Relaxed point defects in NaGeSbTe3 (P3m1)

Each is one defect in a periodic cell, named by the atoms that it adds and removes. Nearby atoms may have rearranged, and its site needn't be the most stable one. Unless it was free, the lattice is the bulk crystal's, which may come from another functional.

One Te vacancy (Ge12Na12Sb12Te35), relaxed in r2SCAN:
71
Lattice="0 0 11.2115 12.9711 7.4889 11.2115 -12.9711 7.4889 11.2115" pbc="T T T"
Te -2.146 1.257 2.04
Te 2.146 1.257 2.04
Sb -1.931 1.381 7.261
Sb 1.931 1.381 7.261
Sb 0 4.726 7.261
Te -4.275 2.501 9.136
Te 4.275 2.501 9.136
Na -2.282 3.814 11.236
Na 2.282 3.814 11.236
Na -8.634 7.481 11.214
Na 8.634 7.481 11.214
Te -4.382 5.026 13.328
Te 0 4.974 13.251
Te 4.382 5.026 13.328
Te -2.175 8.728 13.319
Te 2.175 8.728 13.319
Te -6.487 8.753 13.319
Te 6.487 8.753 13.319
Ge -4.344 2.508 14.704
Ge 0 2.496 14.735
Ge 4.344 2.508 14.704
Ge -2.182 6.252 14.704
Ge 2.182 6.252 14.704
Ge -6.596 6.305 14.822
Ge 6.596 6.305 14.822
Ge 0 9.857 14.822
Te -2.165 3.747 16.711
Te 2.165 3.747 16.711
Te 0 7.43 16.775
Te -8.699 7.519 16.775
Te -4.334 7.5 16.752
Te 4.334 7.5 16.752
Te 8.699 7.519 16.775
Sb -2.172 8.72 18.501
Sb 2.172 8.72 18.501
Sb -6.496 8.755 18.501
Sb 6.496 8.755 18.501
Sb -4.314 4.987 18.669
Sb 4.314 4.987 18.669
Te -2.141 6.196 20.348
Te 2.141 6.196 20.348
Te -10.838 6.281 20.348
Te 10.838 6.281 20.348
Te -4.324 9.985 20.324
Te 4.324 9.985 20.324
Te -6.486 6.241 20.35
Te 6.486 6.241 20.35
Te 0 9.985 20.35
Na -4.304 7.483 22.36
Na 0 7.504 22.425
Na 4.304 7.483 22.36
Na -6.5 11.219 22.36
Na 6.5 11.219 22.36
Na -2.167 11.253 22.36
Na 2.167 11.253 22.36
Na 0 14.838 22.447
Te 0 12.415 24.539
Te -4.309 12.475 24.531
Te 4.309 12.475 24.531
Ge -2.162 13.706 25.915
Ge 2.162 13.706 25.915
Ge -4.324 9.985 26.121
Ge 4.324 9.985 26.121
Te 0 14.974 27.923
Te -6.471 11.237 27.963
Te -2.166 11.219 27.963
Te 2.166 11.219 27.963
Te 6.471 11.237 27.963
Sb -4.303 12.481 29.713
Sb 4.303 12.481 29.713
Sb 0 12.492 29.88
